Relaxed structures: NbVMo2B4

Films of NbVMo2B4 with (010) faces were cut to different thicknesses. Each has the bulk's composition, and bare surfaces. Indices refer to the conventional cell of the ordered crystal (Amm2). The in-plane lattice was held at the bulk's, and all atoms relaxed.

The (010) surface of NbVMo2B4 (Amm2), 4.7 Å film, relaxed in r2SCAN:
24
Lattice="8.4302 0 0 0 6.146 0 0 0 16.1508" pbc="T T F"
Nb 4.246 0 6.488
B 1.697 0 6.598
B 0.821 1.556 6.59
Mo 6.597 1.569 6.618
B 1.608 3.073 6.6
V 4.381 3.073 6.642
B 0.821 4.589 6.59
Mo 6.597 4.576 6.618
B 5.919 0 8.075
Nb 8.399 0 8.075
B 4.877 1.54 8.075
Mo 2.501 1.616 8.075
B 5.967 3.073 8.075
V 8.401 3.073 8.075
Mo 2.501 4.53 8.075
B 4.877 4.606 8.075
Mo 6.597 1.569 9.533
V 4.381 3.073 9.509
Mo 6.597 4.576 9.533
B 1.697 0 9.553
B 0.821 1.556 9.561
B 1.608 3.073 9.551
B 0.821 4.589 9.561
Nb 4.246 0 9.663

The (010) surface of NbVMo2B4 (Amm2), 4.7 Å film, relaxed in PBEsol:
24
Lattice="8.3922 0 0 0 6.1189 0 0 0 16.1508" pbc="T T F"
Nb 4.247 0 6.503
B 1.68 0 6.603
B 0.802 1.552 6.599
Mo 6.589 1.569 6.637
B 1.638 3.059 6.615
Mo 6.589 4.55 6.637
B 0.802 4.567 6.599
V 4.303 3.059 6.665
B 5.903 0 8.075
Nb 8.352 0 8.075
B 4.857 1.535 8.075
Mo 2.489 1.582 8.075
B 5.912 3.059 8.075
V 8.381 3.059 8.075
Mo 2.489 4.537 8.075
B 4.857 4.584 8.075
B 1.68 0 9.548
Mo 6.589 1.569 9.514
B 1.638 3.059 9.535
V 4.303 3.059 9.485
Mo 6.589 4.55 9.514
Nb 4.247 0 9.648
B 0.802 1.552 9.552
B 0.802 4.567 9.552

The (010) surface of NbVMo2B4 (Amm2), 6.3 Å film, relaxed in r2SCAN:
32
Lattice="8.4302 0 0 0 6.146 0 0 0 17.7262" pbc="T T F"
B 1.74 0 6.494
Nb 4.233 0 6.526
B 0.9 1.558 6.49
B 0.9 4.588 6.49
B 1.716 3.073 6.558
Mo 6.575 1.586 6.675
V 4.267 3.073 6.747
Mo 6.575 4.559 6.675
Nb 8.393 0 7.936
V 8.42 3.073 7.926
B 5.918 0 8.098
Mo 2.482 1.564 8.057
Mo 2.482 4.582 8.057
B 4.888 1.556 8.152
B 5.895 3.073 8.163
B 4.888 4.59 8.152
B 1.703 0 9.628
B 0.673 1.556 9.575
B 1.68 3.073 9.563
B 0.673 4.59 9.575
Mo 6.697 1.564 9.669
Mo 6.697 4.582 9.669
Nb 4.178 0 9.79
V 4.205 3.073 9.801
V 0.052 3.073 10.979
Mo 2.36 1.586 11.051
Mo 2.36 4.559 11.051
Nb 0.018 0 11.2
B 5.955 0 11.232
B 5.115 1.558 11.236
B 5.931 3.073 11.168
B 5.115 4.588 11.236

The (010) surface of NbVMo2B4 (Amm2), 6.3 Å film, relaxed in PBEsol:
32
Lattice="8.3922 0 0 0 6.1189 0 0 0 17.7262" pbc="T T F"
B 1.716 0 6.518
Nb 4.225 0 6.534
B 0.853 1.553 6.512
B 0.853 4.566 6.512
B 1.699 3.059 6.572
Mo 6.578 1.581 6.689
V 4.243 3.059 6.745
Mo 6.578 4.538 6.689
Nb 8.357 0 7.973
Mo 2.47 1.556 8.049
V 8.387 3.059 7.965
Mo 2.47 4.563 8.049
B 5.903 0 8.097
B 4.872 1.55 8.137
B 4.872 4.568 8.137
B 5.878 3.059 8.161
B 1.707 0 9.629
B 0.676 1.55 9.589
B 1.682 3.059 9.565
B 0.676 4.568 9.589
Mo 6.666 1.556 9.677
Mo 6.666 4.563 9.677
Nb 4.161 0 9.753
V 4.191 3.059 9.761
Mo 2.382 1.581 11.037
V 0.047 3.059 10.981
Mo 2.382 4.538 11.037
Nb 0.029 0 11.192
B 5.912 0 11.208
B 5.049 1.553 11.214
B 5.895 3.059 11.155
B 5.049 4.566 11.214

The (010) surface of NbVMo2B4 (Amm2), 7.9 Å film, relaxed in r2SCAN:
40
Lattice="8.4302 0 0 0 6.146 0 0 0 19.3016" pbc="T T F"
B 1.733 0 6.511
Nb 4.191 0 6.468
B 0.824 1.563 6.524
B 0.824 4.583 6.524
Mo 6.675 1.588 6.633
B 1.656 3.073 6.587
Mo 6.675 4.558 6.633
V 4.255 3.073 6.692
B 5.94 0 8.015
Nb 8.411 0 8.004
V 8.401 3.073 8.042
Mo 2.481 1.585 8.073
B 4.918 1.562 8.051
B 5.938 3.073 8.089
Mo 2.481 4.561 8.073
B 4.918 4.584 8.051
B 1.73 0 9.651
Nb 4.208 0 9.651
B 0.703 1.576 9.651
Mo 6.662 1.556 9.651
B 1.689 3.073 9.651
V 4.254 3.073 9.651
B 0.703 4.57 9.651
Mo 6.662 4.59 9.651
Mo 2.481 1.585 11.229
B 5.938 3.073 11.213
Mo 2.481 4.561 11.229
B 5.94 0 11.287
Nb 8.411 0 11.298
B 4.918 1.562 11.251
V 8.401 3.073 11.259
B 4.918 4.584 11.251
V 4.255 3.073 12.609
Mo 6.675 1.588 12.669
B 1.656 3.073 12.715
Mo 6.675 4.558 12.669
B 1.733 0 12.791
Nb 4.191 0 12.834
B 0.824 1.563 12.777
B 0.824 4.583 12.777

The (010) surface of NbVMo2B4 (Amm2), 7.9 Å film, relaxed in PBEsol:
40
Lattice="8.3922 0 0 0 6.1189 0 0 0 19.3016" pbc="T T F"
B 1.717 0 6.542
Nb 4.187 0 6.49
B 0.807 1.557 6.539
B 0.807 4.562 6.539
Mo 6.659 1.582 6.649
B 1.661 3.059 6.595
Mo 6.659 4.537 6.649
V 4.214 3.059 6.701
B 5.917 0 8.029
Nb 8.37 0 8.027
Mo 2.466 1.573 8.085
B 4.893 1.555 8.056
B 5.906 3.059 8.091
V 8.376 3.059 8.066
Mo 2.466 4.546 8.085
B 4.893 4.564 8.056
B 1.726 0 9.651
Nb 4.192 0 9.651
B 0.698 1.568 9.651
Mo 6.631 1.554 9.651
B 1.69 3.059 9.651
V 4.23 3.059 9.651
B 0.698 4.551 9.651
Mo 6.631 4.565 9.651
Mo 2.466 1.573 11.216
B 4.893 1.555 11.246
B 5.906 3.059 11.21
V 8.376 3.059 11.236
Mo 2.466 4.546 11.216
B 4.893 4.564 11.246
B 5.917 0 11.273
Nb 8.37 0 11.274
V 4.214 3.059 12.601
Mo 6.659 1.582 12.653
B 1.661 3.059 12.707
Mo 6.659 4.537 12.653
B 1.717 0 12.76
Nb 4.187 0 12.812
B 0.807 1.557 12.762
B 0.807 4.562 12.762
